Relaxed structures from a DFT study of these cases:
- Al on In's site with added H near the interface of amorphous HfO2 on amorphous In2O3
- Al on In's site near the interface of amorphous HfO2 on amorphous In2O3

They can include metastable forms and reference structures, such as a clean host or a free molecule. Learned potentials proposed many of the starting structures, and made any amorphous part.

A periodic cell (AlHHf40In51O158, charge +1), relaxed in HSE06:
251
Lattice="11 0 0 0 11 0 0 0 26.2338" pbc="T T T"
O 10.872 9.505 0.037
O 9.508 7.173 0.306
Hf 7.706 8.132 0.26
O 5.777 9.464 0.305
O 10.987 4.553 0.432
Hf 5.58 5.51 0.363
O 3.876 6.46 0.514
In 9.815 0.236 0.641
O 1.045 0.857 0.575
In 1.784 5.689 0.608
O 7.726 0.862 0.749
O 2.71 3.688 0.993
O 2.74 9.724 1.106
In 5.722 0.355 1.415
In 0.765 2.9 1.423
In 4.211 8.31 1.378
O 3.78 1.3 1.613
O 6.534 7.114 1.637
O 8.653 9.348 1.7
O 9.911 1.962 1.908
In 10.732 8.338 1.925
In 7.953 2.853 2.056
O 5.568 4.624 2.136
O 1.519 7.253 2.081
In 2.119 0.171 2.466
O 6.119 2.038 2.633
In 4.201 3.086 2.711
O 1.028 4.771 2.909
O 8.287 4.691 3.066
O 0.231 10.165 3.098
O 1.367 1.966 3.294
O 5.669 10.222 3.256
In 6.571 5.921 3.449
O 4.214 7.589 3.357
In 7.5 9.222 3.373
In 10.177 5.333 3.627
O 10.049 7.432 3.741
In 2.368 6.462 3.796
In 10.305 1.435 3.932
O 8.274 1.99 4.092
O 3.495 4.531 4.182
O 7.199 7.577 4.477
O 2.702 10.565 4.499
In 6.362 0.969 4.551
O 4.368 2.034 4.641
In 1.584 3.621 4.667
O 10.445 3.423 4.762
In 4.245 9.063 4.853
O 7.92 10.444 4.972
In 0.832 9.598 5.065
O 2.264 8.042 5.305
O 6.423 5.026 5.41
In 8.327 3.586 5.49
O 1.281 5.591 5.583
In 8.976 7.514 5.635
O 10.732 0.46 5.692
O 9.253 5.489 5.692
In 4.809 3.74 5.806
In 3.234 0.888 6.104
O 5.134 10.716 6.134
O 6.71 2.417 6.179
O 1.849 2.539 6.418
O 10.386 8.873 6.467
O 4.675 7.928 6.626
In 9.034 10.538 6.673
In 10.773 4.945 7.034
In 2.63 6.71 6.993
In 6.045 6.332 7.133
O 4.196 5.215 7.234
O 7.617 7.854 7.188
O 4.244 2.346 7.443
O 9.681 3.098 7.431
In 0.368 1.56 7.518
O 1.928 10.869 7.546
In 6.037 1.333 7.777
In 5.798 9.312 7.836
O 1.581 4.984 8.147
O 7.452 10.753 8.07
O 10.183 0.065 8.392
O 10.08 6.415 8.378
In 2.987 3.582 8.531
O 7.292 5.147 8.592
O 1.681 7.645 8.563
In 0.39 9.234 8.572
O 4.768 10.908 8.919
In 8.266 7.146 9.103
O 5.999 7.673 9.133
O 1.57 2.096 9.335
In 8.745 3.459 9.329
In 2.721 0.262 9.515
O 6.67 2.357 9.501
In 0.716 6.017 9.735
O 9.57 8.875 9.73
O 10.501 4.275 10.011
In 8.684 10.787 10.028
In 6.061 4.426 10.131
O 4.081 4.106 10.18
O 1.425 9.913 10.368
O 9.334 1.733 10.596
In 5.673 0.804 10.697
O 6.765 10.019 10.85
In 0.442 2.791 11.066
O 3.717 0.955 11.233
O 7.948 7.272 11.217
In 5.705 7.959 11.177
O 7.842 4.17 11.262
O 3.605 7.41 11.298
O 0.439 7.149 11.449
O 1.709 4.759 11.471
O 5.76 5.845 11.694
In 9.687 8.302 11.793
In 1.982 8.561 11.823
In 3.684 5.383 11.919
O 8.989 10.278 12.332
O 6.613 1.284 12.45
In 8.334 2.481 12.392
O 1.254 1.808 12.732
In 7.677 5.741 12.695
O 10.215 3.552 12.82
In 3.295 2.06 12.899
In 0.277 5.371 12.893
O 4.426 3.707 13.121
In 7.016 10.364 13.138
O 5.757 8.726 13.177
O 9.528 6.662 13.349
O 0.042 9.117 13.316
O 2.975 9.011 13.577
Al 10.001 10.597 13.837
O 9.267 1.357 13.972
O 7.232 3.489 14.101
O 4.049 6.06 14.192
O 1.365 4.096 14.348
Hf 0.149 2.489 14.475
O 0.992 6.612 14.483
O 3.688 0.906 14.564
O 6.82 5.993 14.565
Hf 4.448 8.076 14.707
Hf 5.421 4.336 14.782
In 2.142 10.435 14.753
O 0.336 0.362 14.851
Hf 10.418 7.738 14.874
O 9.036 9.412 14.913
O 6.928 0.306 15.145
Hf 7.941 2.22 15.546
Hf 2.424 5.472 15.479
O 9.709 3.529 15.611
O 3.586 3.853 15.898
O 6.059 8.338 15.863
O 0.929 8.894 15.878
O 3.724 9.75 16.084
Hf 4.914 0.621 16.192
O 5.892 2.592 16.192
O 9.29 6.476 16.17
O 3.222 7.23 16.273
Hf 7.166 6.851 16.428
O 1.011 2.239 16.458
H 0.22 9.391 16.467
O 9.146 0.959 16.626
Hf 8.161 10.191 16.636
O 5.696 5.373 16.668
Hf 9.405 4.682 17.207
O 1.674 5.038 17.311
O 10.222 9.832 17.296
O 7.994 3.261 17.404
Hf 2.371 8.586 17.447
Hf 0.068 0.783 17.54
O 6.22 10.668 17.457
O 3.691 1.199 17.631
Hf 2.553 3.12 17.598
O 8.021 8.388 17.651
O 1.62 10.463 17.91
Hf 6.224 4.019 17.978
O 0.685 7.548 18.14
O 7.658 5.638 18.207
O 4.376 3.478 18.529
O 10.585 4.447 18.746
O 8.368 10.449 18.891
O 1.482 1.72 18.958
Hf 10.023 8.624 18.958
O 10.063 1.592 19.108
O 3.287 9.094 19.199
Hf 6.512 9.722 19.174
Hf 1.176 5.843 19.32
Hf 2.945 0.208 19.4
O 5.866 7.857 19.359
O 3.091 6.367 19.496
O 2.121 3.938 19.602
O 8.996 7.237 19.945
O 4.986 10.823 19.93
O 6.127 4.478 20.051
Hf 0.228 2.976 20.16
Hf 7.14 6.4 20.209
O 10.473 9.972 20.34
Hf 8.909 0.627 20.494
Hf 4.082 3.68 20.507
Hf 4.015 7.671 20.526
O 0.412 7.513 20.593
O 7.201 1.829 20.654
O 3.639 1.739 20.817
O 0.276 4.956 21.142
O 7.147 10.257 21.121
O 1.935 10.755 21.215
O 8.421 5.152 21.304
O 9.585 2.505 21.385
O 5.472 6.665 21.481
Hf 5.638 0.808 21.604
Hf 0.842 9.125 21.786
Hf 7.438 3.521 21.876
O 3.197 4.742 21.95
Hf 9.873 6.565 21.865
O 1.096 2.506 21.994
O 2.751 8.085 22.026
O 7.788 7.593 22.053
O 5.366 2.886 22.156
O 9.286 0.147 22.434
O 9.994 8.54 22.679
Hf 2.481 1.101 22.82
O 4.246 10.947 22.753
Hf 8.028 9.567 22.929
Hf 1.319 4.479 22.994
O 0.688 6.5 23.131
O 6.438 4.823 23.199
Hf 10.229 1.805 23.314
Hf 6.426 6.841 23.391
O 8.204 2.801 23.549
O 6.76 0.352 23.552
Hf 4.417 4.423 23.618
O 6.132 8.87 23.653
O 0.82 0.604 23.808
O 3.008 2.842 23.813
O 9.285 6.267 23.941
O 4.51 6.476 23.924
O 1.135 9.042 23.861
O 10.77 3.677 23.998
Hf 2.582 7.323 24.022
O 2.493 5.235 24.476
Hf 5.003 10.322 24.571
Hf 10.45 7.884 24.727
O 8.558 9.014 24.837
O 3.139 0.481 24.879
O 3.481 8.947 24.931
O 9.369 1.15 25.049
Hf 7.434 1.781 25.136
In 9.426 4.721 25.341
O 6.858 6.586 25.405
O 4.99 3.917 25.506
O 5.485 1.139 25.62
O 1.23 7.298 25.604
Hf 1.757 10.166 25.558
In 3.572 2.278 25.891
O 7.863 3.598 26.217

A periodic cell (AlHHf40In51O158, charge +1), relaxed in HSE06:
251
Lattice="11 0 0 0 11 0 0 0 26.2338" pbc="T T T"
O 10.884 9.506 0.034
Hf 7.704 8.137 0.231
Hf 5.486 5.558 0.31
O 9.501 7.186 0.309
O 5.79 9.489 0.281
O 10.954 4.568 0.467
In 9.822 0.238 0.615
O 1.06 0.866 0.56
O 3.799 6.512 0.55
O 7.734 0.861 0.734
In 1.735 5.728 0.713
O 2.7 3.708 0.988
O 2.759 9.739 1.1
In 5.727 0.388 1.382
In 0.771 2.89 1.378
In 4.25 8.348 1.415
O 3.79 1.33 1.594
O 6.457 7.196 1.636
O 8.644 9.359 1.683
O 9.916 1.972 1.875
In 10.691 8.376 1.92
In 7.961 2.864 2.024
O 5.542 4.67 2.087
O 1.476 7.333 2.146
In 2.129 0.198 2.437
O 6.121 2.074 2.613
In 4.192 3.125 2.687
O 1.052 4.857 2.918
O 8.253 4.7 3.09
O 0.208 10.231 3.102
O 5.645 10.251 3.225
O 1.384 2.01 3.279
In 7.46 9.23 3.33
In 6.527 5.946 3.42
O 4.183 7.627 3.403
In 10.162 5.354 3.59
O 9.951 7.435 3.7
In 2.348 6.525 3.849
In 10.323 1.453 3.893
O 8.289 1.993 4.074
O 3.498 4.564 4.185
In 6.37 1.001 4.529
O 7.114 7.61 4.471
O 2.709 10.619 4.482
O 4.39 2.078 4.629
O 10.437 3.46 4.692
In 1.572 3.676 4.67
In 4.247 9.115 4.875
O 7.9 10.444 4.94
In 0.845 9.676 5.048
O 6.429 5.071 5.41
O 2.241 8.119 5.369
In 8.35 3.619 5.454
O 1.3 5.642 5.637
In 8.899 7.522 5.581
O 10.742 0.516 5.694
O 9.278 5.515 5.742
In 4.816 3.79 5.791
In 3.254 0.965 6.077
O 5.149 10.753 6.123
O 6.742 2.447 6.171
O 1.848 2.634 6.446
O 10.32 8.902 6.361
In 9.016 10.628 6.624
O 4.665 7.97 6.658
In 10.793 5.03 7.112
In 6.046 6.363 7.144
In 2.66 6.809 7.06
O 4.202 5.261 7.239
O 7.623 7.865 7.206
O 4.265 2.403 7.439
O 9.728 3.142 7.44
In 0.39 1.564 7.543
O 2.012 10.994 7.527
In 6.051 1.385 7.781
In 5.828 9.35 7.842
O 7.476 10.809 8.058
O 1.622 5.13 8.208
O 10.191 6.677 8.386
In 0.053 8.896 8.398
O 10.231 10.972 8.371
In 2.988 3.646 8.504
O 7.318 5.188 8.632
O 1.751 7.828 8.671
O 4.807 10.937 8.923
O 5.998 7.703 9.142
In 8.239 7.164 9.157
O 1.559 2.167 9.349
In 8.727 3.485 9.329
In 2.768 0.344 9.445
O 6.665 2.402 9.516
In 0.788 6.081 9.845
O 9.516 8.874 9.814
O 10.483 4.392 9.929
In 8.727 10.824 10.045
O 4.048 4.181 10.18
In 6.048 4.452 10.173
O 9.361 1.804 10.568
In 5.703 0.808 10.727
O 1.484 10.164 10.723
O 6.803 10.031 10.848
In 0.426 2.938 11.071
O 3.731 1.037 11.185
In 5.69 7.974 11.187
O 7.84 4.213 11.296
O 7.931 7.297 11.253
O 3.569 7.412 11.252
H 1.151 10.85 11.323
O 0.43 7.246 11.509
O 1.639 4.852 11.552
O 5.746 5.871 11.714
In 9.654 8.313 11.94
In 3.674 5.4 11.977
In 2.009 8.512 11.977
O 9.112 10.366 12.236
In 8.335 2.523 12.412
O 6.68 1.254 12.456
O 1.205 1.757 12.66
In 7.677 5.801 12.746
O 10.221 3.604 12.823
In 3.252 2.067 12.898
O 4.432 3.686 13.113
In 0.196 5.468 13.055
O 5.795 8.723 13.16
In 7.112 10.326 13.152
O 9.497 6.752 13.442
O 0.093 9.184 13.429
O 3.1 9.045 13.596
Al 10.016 10.671 13.821
O 9.282 1.387 13.965
O 7.236 3.45 14.152
O 3.984 6.082 14.157
O 1.411 4.078 14.327
Hf 0.16 2.517 14.477
O 3.64 0.937 14.576
O 6.722 5.972 14.572
O 0.849 6.567 14.722
O 8.866 9.483 14.682
Hf 5.412 4.287 14.804
Hf 4.529 8.094 14.754
In 2.17 10.426 14.79
O 0.335 0.394 14.918
O 6.871 0.311 15.13
Hf 10.508 8.029 15.197
Hf 2.431 5.493 15.515
Hf 7.945 2.162 15.583
O 9.722 3.495 15.628
O 6.258 8.409 15.778
O 1.222 8.871 15.793
O 3.588 3.84 15.896
O 3.859 9.735 16.07
Hf 4.912 0.584 16.191
O 5.899 2.576 16.223
O 9.226 6.479 16.251
O 3.365 7.183 16.341
O 0.998 2.242 16.468
Hf 7.166 6.79 16.457
Hf 8.043 10.041 16.533
O 9.123 0.779 16.589
O 5.706 5.321 16.694
O 10.022 9.316 16.94
Hf 9.41 4.662 17.226
O 1.713 5.005 17.342
Hf 0.072 0.723 17.416
O 8.027 3.198 17.425
Hf 2.31 8.511 17.422
O 6.235 10.687 17.483
O 3.658 1.134 17.623
Hf 2.567 3.087 17.607
O 7.799 8.327 17.771
O 1.494 10.383 17.936
Hf 6.242 3.953 17.992
O 0.67 7.459 18.107
O 7.655 5.567 18.236
O 4.391 3.411 18.531
O 10.602 4.4 18.746
O 8.466 10.34 18.822
O 1.488 1.675 18.919
Hf 9.946 8.579 18.861
O 10.086 1.519 19.029
Hf 6.554 9.65 19.148
O 3.206 9.05 19.22
Hf 1.191 5.798 19.34
Hf 2.92 0.147 19.39
O 5.821 7.821 19.411
O 3.107 6.303 19.531
O 2.132 3.879 19.611
O 9.027 7.169 19.915
O 4.976 10.732 19.917
Hf 0.241 2.908 20.121
O 6.122 4.438 20.065
Hf 7.133 6.367 20.215
O 10.485 9.887 20.274
Hf 8.946 0.561 20.435
Hf 4.086 3.631 20.505
Hf 4.006 7.643 20.535
O 7.216 1.772 20.611
O 0.457 7.426 20.61
O 3.645 1.679 20.798
O 0.278 4.893 21.148
O 7.191 10.214 21.067
O 1.92 10.72 21.22
O 9.606 2.434 21.331
O 8.416 5.109 21.299
O 5.463 6.618 21.522
Hf 5.641 0.752 21.552
Hf 7.432 3.469 21.841
Hf 9.889 6.512 21.845
Hf 0.841 9.067 21.756
O 3.206 4.699 21.946
O 1.097 2.451 21.985
O 7.794 7.558 22.018
O 5.374 2.828 22.133
O 2.757 8.033 22.063
O 9.324 0.091 22.384
O 10.002 8.491 22.655
O 4.26 10.909 22.734
Hf 2.494 1.058 22.807
Hf 8.041 9.531 22.896
Hf 1.326 4.435 22.988
O 6.45 4.765 23.201
O 0.659 6.441 23.162
Hf 10.247 1.754 23.272
Hf 6.467 6.787 23.39
O 6.781 0.298 23.515
O 8.23 2.75 23.502
Hf 4.423 4.395 23.607
O 6.153 8.82 23.648
O 0.839 0.564 23.817
O 3.012 2.809 23.804
O 9.245 6.24 23.932
O 1.128 8.994 23.858
O 10.785 3.619 24.005
O 4.56 6.428 24.021
Hf 2.592 7.282 24.046
O 2.511 5.205 24.444
Hf 5.02 10.294 24.55
Hf 10.452 7.847 24.713
O 8.573 8.993 24.812
O 3.159 0.456 24.869
O 3.485 8.927 24.921
O 9.376 1.09 25.006
Hf 7.454 1.746 25.096
In 9.436 4.68 25.306
O 6.873 6.56 25.429
O 4.971 3.911 25.515
Hf 1.768 10.143 25.529
O 5.499 1.135 25.577
O 1.222 7.265 25.617
In 3.566 2.271 25.871
O 7.903 3.542 26.179
